Relaxed structures: amorphous Bi68Pb25Nb7 oxide

A learned potential made each cell by melting and quenching, and DFT then relaxed it at 0 K.

A cell of the glass, with its volume free (Bi27Nb3O58Pb10), relaxed in r2SCAN+rVV10:
98
Lattice="12.1692 0 0 0 12.1692 0 0 0 12.1692" pbc="T T T"
Bi 3.942 5.13 0.005
O 11.863 10.042 0.02
Nb 11.865 11.842 0.048
Bi 6.216 2.242 0.598
Bi 1.049 3.138 0.599
O 1.56 5.169 0.632
O 3.373 3.16 0.833
O 11.059 4.33 0.903
O 8.225 2.741 0.957
O 7.368 7.435 1.199
O 1.328 11.926 1.294
O 10.847 0.425 1.42
O 4.333 10.597 1.398
O 8.887 10.187 1.482
O 12.157 7.3 1.682
O 2.779 7.802 1.678
Bi 4.914 8.021 1.711
Bi 9.291 8.113 1.84
Bi 1.127 9.374 2.039
Pb 7.044 5.154 2.065
O 4.872 5.86 2.089
O 5.825 2.997 2.525
O 6.017 0.336 2.837
O 3.317 0.999 2.805
Bi 1.531 6.263 2.812
Bi 9.717 11.327 2.99
Nb 4.46 11.479 2.993
O 1.255 2.787 3.116
Pb 10.326 4.225 3.065
Bi 3.651 3.144 3.17
O 11.572 10.296 3.302
Bi 1.272 0.455 3.401
O 9.109 6.074 3.651
O 2.552 10.821 3.717
O 1.123 8.149 3.928
O 12.037 5.288 4.041
O 5.104 10.313 4.306
Bi 6.811 1.855 4.358
O 9.222 9.623 4.481
Pb 7.018 8.61 4.637
Bi 11.068 8.284 4.683
O 4.797 2.133 4.957
Pb 3.34 8.817 5.044
Pb 0.624 3.51 5.21
O 7.04 4.039 5.232
O 2.234 1.102 5.58
O 2.797 3.873 5.598
Bi 8.816 5.401 5.765
Bi 5.261 5.124 5.913
O 7.159 0.277 6.007
O 7.173 6.654 5.998
O 5.256 8.454 6.274
O 11.786 9.387 6.422
O 10.146 7.208 6.544
Bi 0.916 11.137 6.511
Bi 9.134 11.054 6.541
Nb 3.405 2.181 6.572
O 7.451 9.775 6.632
Bi 5.628 11.093 6.836
O 2.678 10.023 6.893
O 4.988 3.515 7.368
O 4.421 0.825 7.477
Bi 8.346 2.168 7.806
O 5.19 6.041 7.895
Bi 6.378 7.866 7.941
O 2.222 2.509 8.039
O 8.159 4.611 8.062
O 9.012 0.203 8.275
Bi 10.822 8.204 8.292
O 9.615 9.879 8.356
O 0.944 11.233 8.592
Pb 1.957 4.445 9.05
Bi 10.036 4.928 8.962
O 6.285 11.319 8.974
O 10.017 2.672 9.116
O 4.611 8.923 9.051
Bi 2.42 9.52 9.09
Bi 5.861 4.349 9.219
O 9.265 7.012 9.273
Bi 0.028 1.361 9.375
O 6.905 2.241 9.357
Pb 5.077 0.915 9.558
O 3.826 4.069 10.137
Pb 8.625 11.068 10.087
O 7.38 8.917 10.35
O 0.514 3.321 10.488
O 3.256 10.799 10.48
O 10.812 0.316 10.708
O 9.274 4.755 10.922
Bi 5.426 9.759 10.86
O 1.108 0.707 11.141
Bi 7.919 6.983 11.066
Bi 9.856 2.906 11.771
O 4.933 7.837 11.787
Pb 11.776 6.339 11.878
O 9.744 7.566 12.012
Pb 3.119 0.244 12.112
O 5.99 4.239 12.082

A cell of the glass, with its volume free (Bi27Nb3O58Pb10), relaxed in r2SCAN+rVV10:
98
Lattice="12.1784 0 0 0 12.1784 0 0 0 12.1784" pbc="T T T"
O 3.148 4.406 0.075
O 7.883 4.216 0.188
Bi 5.739 4.447 0.393
Bi 3.067 7.108 0.463
O 5.522 2.338 0.613
Nb 9.798 3.031 0.711
Bi 0.906 4.148 0.732
O 11.62 8.063 0.691
O 11.437 2.184 0.809
Pb 7.403 0.545 0.861
O 1.973 8.853 1.052
Pb 9.725 9.856 1.312
O 10.331 4.695 1.537
Bi 4.079 10.412 1.456
O 3.283 0.613 1.674
O 11.894 10.457 1.81
Bi 0.988 0.094 1.892
O 6.187 9.476 1.879
O 1.65 6.076 1.987
O 8.83 2.427 2.288
O 4.148 7.04 2.355
O 9.07 11.784 2.442
O 1.689 3.18 2.493
Pb 0.433 7.857 2.747
Pb 6.16 7.418 3.187
O 4.987 11.445 3.346
O 1.86 11.102 3.501
Bi 4.968 1.477 3.57
Bi 3.065 5.413 3.578
Bi 9.84 4.819 3.744
Bi 6.96 10.692 3.716
O 11.613 0.486 3.789
Bi 9.569 1.128 3.856
O 11.46 6.098 3.918
O 11.011 3.099 4.107
Bi 0.913 2.484 4.323
O 6.789 0.74 4.574
Pb 12.154 10.649 4.599
O 6.024 9.027 4.825
O 2.223 6.904 4.933
O 4.995 6.212 5.009
O 4.973 3.309 5.078
O 3.623 1.047 5.195
O 1.643 4.253 5.318
Pb 3.393 10.956 5.367
Bi 6.452 4.856 5.747
Pb 0.203 5.908 5.906
O 8.464 10.7 5.997
O 9.705 4.945 6.127
O 1.268 11.599 6.278
O 10.454 8.432 6.569
Bi 7.327 0.613 6.79
Bi 3.983 2.586 6.791
Bi 3.394 6.481 6.783
O 7.36 6.698 6.827
Bi 6.431 8.94 6.965
Nb 9.77 10.029 7.149
O 5.919 11.184 7.053
Pb 11.698 1.454 7.343
O 4.436 8.234 7.301
O 5.288 4.588 7.489
Bi 9.328 6.409 7.544
O 10.91 11.461 7.542
O 5.595 1.588 7.65
O 1.673 7.47 7.958
O 3.387 11.032 8.25
Bi 1.304 10.903 8.259
O 9.033 9.652 8.813
O 1.057 0.76 8.864
O 7.569 0.102 9.028
Bi 5.374 11.686 9.153
O 10.788 1.966 9.265
O 8.442 5.408 9.441
Bi 6.036 5.896 9.35
Bi 0.27 7.08 9.447
Pb 3.551 8.733 9.525
O 5.88 9.548 9.535
Pb 8.719 2.851 9.703
O 3.899 6.341 9.761
Bi 2.941 4.407 10.146
Bi 9.291 11.497 10.164
O 5.459 4.158 10.486
O 0.984 8.754 10.49
O 1.249 5.676 10.638
Bi 0.01 1.16 10.808
O 10.125 4.006 11.144
O 1.427 2.639 11.22
Bi 8.963 5.85 11.515
O 6.73 6.632 11.458
O 10.892 10.327 11.476
Bi 6.562 8.952 11.622
O 8.938 1.579 11.69
O 8.097 10.877 11.77
Bi 3.883 1.255 11.97
O 4.48 8.775 11.968
O 1.41 11.301 12.022
O 5.023 11.591 12.021
Nb 0.378 9.591 12.136

A cell of the glass, with its volume free (Bi29Nb3O61Pb10), relaxed in r2SCAN+rVV10:
103
Lattice="12.3485 0 0 0 12.3485 0 0 0 12.3485" pbc="T T T"
O 1.85 4.327 0.331
O 5.056 2.808 0.434
O 11.674 2.986 0.397
O 3.807 12.05 0.395
Bi 8.725 6.803 0.457
Bi 9.584 10.574 0.912
O 8.346 0.528 1.032
Pb 4.006 4.788 1.08
O 7.068 5.647 1.127
O 9.745 4.984 1.301
Bi 12.112 4.891 1.444
O 11.346 11.576 1.421
Bi 5.909 0.35 1.452
Bi 7.975 3.794 1.86
O 11.604 7.447 1.89
Bi 4.117 9.844 1.936
O 4.434 7.655 2.105
O 6.131 10.56 2.175
Bi 2.656 1.43 2.32
Pb 11.384 1.633 2.443
O 0.813 3.088 2.75
O 1.051 0.244 2.928
O 4.279 0.129 3.021
O 10.223 9.583 2.983
Bi 12.32 10.648 3.078
O 3.341 4.629 3.216
Bi 6.57 6.97 3.175
O 6.742 1.188 3.369
O 8.924 7.043 3.452
Nb 10.666 7.669 3.455
O 9.385 3.235 3.638
O 7.046 4.866 3.766
Pb 3.202 7.019 3.884
Bi 7.699 10.584 4.013
O 3.552 9.448 4.053
O 11.436 6.026 4.216
O 2.757 1.992 4.444
Bi 1.668 3.792 4.521
O 6.912 8.781 4.551
O 11.467 11.745 4.639
Bi 8.765 1.601 4.792
Bi 5.287 0.941 4.904
O 5.182 6.498 4.942
O 11.573 8.523 4.99
Pb 9.38 5.085 5.216
O 12.159 2.487 5.369
Bi 5.589 4.379 5.385
O 6.337 11.487 5.495
Pb 0.908 0.596 5.766
O 6.966 2.214 5.78
Bi 0.314 6.87 6.044
Bi 3.658 10.252 5.952
O 8.819 10.4 6.008
O 9.453 2.779 6.505
Pb 11.06 10.296 6.476
O 2.216 8.887 6.699
Pb 7.087 8.21 6.776
O 4.947 8.892 6.832
O 7.042 4.801 6.938
O 11.181 5.614 6.952
O 3.983 4.166 7.229
Bi 11.516 2.936 7.407
O 1.572 2.568 7.464
Bi 7.893 11.647 7.47
O 11.51 0.757 7.606
Bi 3.734 7.25 7.633
O 12.003 8.097 7.689
Bi 7.739 3.048 7.984
O 1.755 5.63 8.094
Nb 2.517 3.923 8.302
O 7.065 9.99 8.325
O 9.672 11.076 8.669
O 9.161 7.742 8.799
O 9.22 4.312 8.863
Bi 11.003 6.666 8.951
Bi 1.25 9.426 8.978
O 5.397 7.163 9.067
O 3.02 8.322 9.348
Bi 7.515 5.994 9.465
Bi 11.14 12.279 9.602
O 0.637 3.905 9.928
O 9.93 1.633 10.044
O 3.324 3.581 10.031
O 6.481 3.997 9.964
Pb 8.453 9.46 10.114
O 0.139 8.076 10.177
Bi 5.197 2.511 10.685
O 6.963 0.712 10.822
Pb 1.663 5.748 10.78
Bi 10.249 3.882 10.882
Bi 3.718 11.131 10.887
O 9.106 5.798 11.026
O 1.795 10.337 11.002
Bi 4.879 7.512 11.114
O 7.019 7.454 11.21
O 9.705 11.772 11.373
Pb 1.276 2.501 11.511
Nb 8.584 1.024 11.585
O 4.794 9.533 11.789
O 8.631 2.917 11.951
O 12.084 6.183 11.957
O 10.531 9.066 12.026
Bi 0.117 8.357 12.307

A cell of the glass, with its volume free (Bi28Nb2O58Pb11), relaxed in r2SCAN+rVV10:
99
Lattice="12.6366 0 0 0 12.6366 0 0 0 12.6366" pbc="T T T"
O 12.042 10.005 0.133
Pb 10.446 1.271 0.43
Pb 1.366 1.892 0.452
O 11.094 5.674 0.735
O 6.292 8.065 0.724
O 12.612 0.123 0.777
O 12.035 2.843 0.811
Pb 5.073 10.219 0.911
Pb 6.772 3.586 1.048
O 8.337 5.382 0.986
O 10.044 8.069 1.124
O 7.261 11.725 1.067
O 5.335 5.198 1.66
Nb 9.542 6.383 1.92
O 0.531 7.463 1.947
Bi 12.435 11.03 1.906
O 3.792 8.448 2.003
Pb 0.239 5.132 2.111
O 5.311 1.851 2.199
Bi 8.726 9.886 2.371
O 10.466 11.422 2.496
Bi 7.177 0.674 2.639
Pb 3.466 4.29 2.632
Bi 5.684 7.347 2.701
O 8.243 7.288 3.066
O 5.417 11.96 3.112
Bi 2.138 8.064 3.215
O 10.465 5.591 3.366
O 2.864 6.194 3.617
O 6.541 9.291 3.564
O 8.106 11.545 3.781
Bi 4.324 1.115 4.01
O 9.65 9.354 4.242
O 4.78 3.753 4.361
Pb 6.938 4.386 4.434
Pb 10.247 3.188 4.575
O 6.352 0.987 4.772
Bi 6.129 11.03 4.928
Bi 9.905 11.716 4.94
O 2.316 3.306 5.047
O 9.325 1.133 5.092
O 6.558 6.394 5.122
Bi 11.522 6.648 5.128
Bi 8.022 8.035 5.145
O 4.016 11.739 5.49
Bi 0.676 2.361 5.815
O 11.801 4.677 5.847
O 1.461 0.388 5.853
O 9.603 6.74 5.942
O 9.113 3.517 6.416
Bi 4.072 3.838 6.371
O 6.405 3.804 6.529
O 8.358 11.262 6.48
O 4.295 1.744 6.558
Pb 7.453 1.683 6.66
Bi 3.111 0.055 7.08
O 12.31 7.152 7.213
Bi 8.373 5.143 7.483
Bi 1.492 8.484 7.702
O 1.308 2.64 7.815
O 6.33 9.828 7.813
Bi 12.248 5.02 8.148
Nb 8.061 10.741 8.252
O 2.27 6.809 8.612
O 10.282 5.788 8.654
Bi 6.376 7.757 8.663
Bi 10.697 8.106 8.682
O 9.925 10.769 8.787
O 11.336 2.935 9.005
O 2.651 9.985 8.986
O 8.111 3.901 9.202
O 0.032 9.055 9.155
O 7.359 12.119 9.184
Bi 0.193 1.514 9.347
O 8.155 8.906 9.262
Pb 9.34 1.919 9.523
Bi 4.781 10.549 9.767
O 4.934 8.466 9.973
O 0.009 5.985 10.244
O 7.166 6.9 10.588
Bi 2.064 6.224 10.691
Bi 11.036 11.054 10.673
O 10.405 8.334 10.837
O 10.992 0.594 10.886
Bi 1.643 10.096 10.862
O 0.879 2.607 10.97
Bi 8.509 4.873 11.081
O 6.489 10.413 11.315
Bi 8.236 8.683 11.52
O 9.26 2.836 11.589
O 1.695 8.121 11.579
O 3.603 10.598 11.589
Bi 11.912 4.253 11.687
O 6.512 4.447 11.662
O 9.193 10.943 11.688
Bi 7.514 12.228 11.665
Pb 5.318 6.444 12
O 1.064 5.007 12.617
Bi 11.972 7.789 12.561

A cell of the glass, with its volume free (Bi27Nb3O58Pb10), relaxed in r2SCAN+rVV10:
98
Lattice="12.1798 0 0 0 12.1798 0 0 0 12.1798" pbc="T T T"
O 6.397 10.717 0.574
O 7.878 4.185 0.748
Pb 4.2 10.055 0.699
Pb 10.418 0.121 0.915
Pb 6.511 7.422 1.384
O 2.026 0.477 1.528
O 8.893 10.589 1.575
O 10.773 8.095 1.798
O 4.876 12.176 1.954
Bi 0.663 8.971 2.052
Bi 3.665 1.644 2.163
O 5.561 5.464 2.22
Bi 9.742 6.101 2.188
Bi 12.157 2.854 2.335
O 11.863 4.93 2.307
Bi 7.047 11.841 2.267
Bi 6.78 3.736 2.415
O 11.63 10.647 2.38
O 8.279 7.643 2.806
O 4.915 8.062 2.932
O 10.334 2.072 3.113
Bi 9.609 9.334 3.166
O 8.163 4.83 3.506
Bi 3.923 6.304 3.568
O 1.974 10.234 3.58
O 6.877 10.32 3.646
Bi 1.045 12.125 3.655
O 0.277 8.207 4.027
O 3.064 0.711 4.142
O 0.881 3.032 4.327
O 10.318 6.155 4.271
Bi 4.845 9.722 4.413
Pb 0.351 5.922 4.527
O 8.078 2.211 4.786
Bi 9.674 3.965 4.834
Bi 9.51 0.669 4.913
O 3.167 7.933 5.041
O 5.068 5.751 5.225
Bi 1.445 9.195 5.544
Bi 7.391 6.496 5.683
O 5.569 0.555 5.849
O 5.827 8.453 5.825
O 1.02 0.02 5.916
O 10.742 1.844 6.163
O 11.164 9.896 6.203
Bi 3.48 0.564 6.283
Bi 0.543 2.598 6.315
O 8.445 4.7 6.474
O 8.865 8.071 6.482
O 3.596 10.646 6.518
O 11.774 4.511 6.594
Bi 6.854 1.98 6.728
O 0.187 7.538 6.736
O 8.357 0.459 6.799
Bi 4.426 7.08 6.981
Nb 10.609 8.331 7.151
Pb 7.132 9.652 7.473
O 6.382 6.465 7.633
Pb 11.831 11.63 7.589
Bi 9.903 4.307 8.262
Pb 0.758 5.904 8.265
O 10.539 6.455 8.319
O 5.131 8.765 8.394
O 10.529 9.183 8.764
Bi 3.651 10.368 8.873
O 1.382 10.943 8.904
Bi 8.821 0.266 9.127
O 7.291 1.681 9.086
O 4.298 1.41 9.218
O 10.289 1.97 9.298
O 7.678 8.304 9.319
O 2.514 8.633 9.55
O 11.774 4.239 9.744
O 4.431 6.27 9.656
O 1.391 2.121 9.826
O 6.794 11.167 9.784
Nb 5.939 7.467 9.863
O 8.873 4.947 10.021
Bi 3.235 3.18 10.25
Bi 0.587 9.342 10.246
Pb 9.405 7.149 10.262
Nb 11.756 2.205 10.445
O 0.667 6.995 10.497
Bi 5.681 0.743 10.665
Pb 7.029 4.193 10.888
O 11.809 0.426 11.108
O 6.927 6.415 11.099
O 4.056 11.388 11.092
Pb 2.958 6.971 11.229
O 5.3 8.609 11.159
Bi 7.893 10.148 11.404
O 8.802 12.095 11.416
Bi 2.005 0.11 11.49
O 1.972 4.691 11.536
Bi 12.132 5.237 11.665
O 3.685 2.057 11.976
O 1.57 10.188 12.008
O 11.472 2.985 12.119

A cell of the glass, with its volume free (Bi27Nb3O58Pb10), relaxed in r2SCAN+rVV10:
98
Lattice="12.1417 0 0 0 12.1417 0 0 0 12.1417" pbc="T T T"
O 6.23 10.331 0.041
O 8.695 11.286 0.086
Pb 9.529 5.996 0.311
O 10.659 4.092 0.511
O 7.595 4.667 0.468
O 1.129 2.263 0.696
O 5.149 7.526 0.714
Bi 7.021 0.182 0.991
O 3.614 0.782 1.033
O 8.228 2.063 0.953
O 1.526 5.016 1.401
O 4.542 5.024 1.544
O 11.179 10.361 1.581
Pb 9.062 9.751 1.69
Bi 2.927 3.463 1.839
O 3.446 9.785 1.863
Bi 2.312 11.526 2.073
Bi 10.297 2.462 2.169
Bi 6.693 3.629 2.195
Bi 3.48 6.766 2.225
Bi 6.891 7.186 2.306
O 9.794 6.372 2.546
Pb 11.779 7.651 2.779
O 8.127 11.52 2.799
O 8.617 3.396 3.148
O 5.094 7.536 3.406
O 7.026 5.387 3.472
Bi 5.1 9.885 3.554
O 11.093 3.888 3.705
O 3.973 11.923 3.724
O 7.471 8.588 3.932
O 3.312 5.448 3.985
O 10.216 1.272 4.099
O 6.013 1.945 4.166
Bi 9.322 5.134 4.199
Pb 11.209 10.939 4.24
O 10.754 8.655 4.414
O 0.841 6.902 4.526
Pb 8.03 0.39 4.79
Bi 1.379 4.903 4.834
Nb 4.448 1.213 4.854
O 3.051 2.376 4.887
O 3.927 9.276 5.223
O 1.208 10.588 5.159
O 6.396 10.63 5.382
Bi 11.366 2.353 5.506
Nb 7.92 9.176 5.674
Pb 4.7 6.035 5.821
O 9.148 10.554 5.791
Bi 2.095 8.781 6.133
O 8.854 7.582 6.225
O 11.494 0.192 6.281
O 11.431 5.033 6.445
Bi 11.002 7.589 6.369
Bi 1.533 0.006 6.642
O 4.59 0.474 6.578
O 2.548 5.146 6.638
O 9.807 2.927 6.756
Bi 7.385 3.27 6.768
O 5.269 3.885 6.775
Bi 5.028 10.374 7.203
O 6.845 8.947 7.273
Pb 3.353 3.242 7.582
O 3.534 7.612 7.629
O 2.423 10.373 7.602
O 11.101 9.278 7.843
Nb 10.319 4.62 7.989
O 7.227 1.717 8.139
Pb 10.459 11.51 8.134
O 8.365 4.538 8.214
O 10.347 6.503 8.431
O 0.539 12.078 8.603
Bi 2.275 6.34 8.74
Pb 7.209 7.248 8.745
O 5.636 11.365 9.115
O 3.749 4.833 9.183
Bi 5.59 1.388 9.385
O 11.195 3.886 9.367
O 8.653 8.625 9.739
Bi 10.763 8.287 9.765
O 1.187 8.389 9.808
Bi 1.494 10.588 9.822
O 5.984 8.68 10.089
Bi 7.381 10.454 10.266
O 11.52 10.423 10.432
O 6.084 3.395 10.512
O 7.032 0.949 10.9
O 2.866 6.586 11.004
Bi 8.08 2.988 11.088
Bi 4.718 5.018 11.174
Bi 2.464 1.32 11.503
O 11.945 6.43 11.596
Bi 4.592 9.118 11.637
Bi 0.441 4.29 11.743
O 3.419 3.402 11.854
Bi 1.367 7.774 11.857
O 1.492 11.507 12.106
Pb 11.175 11.877 12.124
